Relaxed crystal structures

CoAlSi (Pnma), relaxed in r2SCAN:
{"group": "Pnma", "cell": {"a": 7.976, "b": 3.874, "c": 5.083}, "sites": [["Co", "4c", 0.0958, 0.25, 0.1496], ["Al", "4c", 0.3929, 0.25, 0.9337], ["Si", "4c", 0.3209, 0.25, 0.4213]]}

CoAlGe (Pnma), relaxed in r2SCAN:
{"group": "Pnma", "cell": {"a": 8.259, "b": 3.909, "c": 5.245}, "sites": [["Co", "4c", 0.0935, 0.25, 0.1679], ["Al", "4c", 0.3929, 0.25, 0.9492], ["Ge", "4c", 0.323, 0.25, 0.4319]]}

CoAlSi (Pnma), relaxed in PBEsol:
{"group": "Pnma", "cell": {"a": 7.953, "b": 3.891, "c": 5.034}, "sites": [["Co", "4c", 0.0955, 0.25, 0.142], ["Al", "4c", 0.397, 0.25, 0.9242], ["Si", "4c", 0.3189, 0.25, 0.4161]]}

CoAlSi (I4/mmm), relaxed in r2SCAN:
{"group": "I4/mmm", "cell": {"a": 3.839, "c": 10.79}, "sites": [["Co", "4c", 0, 0.5, 0], ["Al", "4e", 0, 0, 0.1429], ["Si", "4e", 0, 0, 0.3743]]}

CoAlSi (Cmce), relaxed in r2SCAN:
{"group": "Cmce", "cell": {"a": 10.141, "b": 7.915, "c": 7.888}, "sites": [["Co", "8d", 0.2163, 0, 0], ["Co", "8f", 0.5, 0.3049, 0.1968], ["Al", "16g", 0.1285, 0.2761, 0.0456], ["Si", "16g", 0.3739, 0.0408, 0.2315]]}

CoAlSi (Cmce), no spin, relaxed in r2SCAN:
{"group": "Cmce", "cell": {"a": 10.24, "b": 7.877, "c": 7.881}, "sites": [["Co", "8d", 0.2169, 0, 0], ["Co", "8f", 0.5, 0.2998, 0.1935], ["Si", "16g", 0.1269, 0.2659, 0.0422], ["Al", "16g", 0.3738, 0.0395, 0.2222]]}
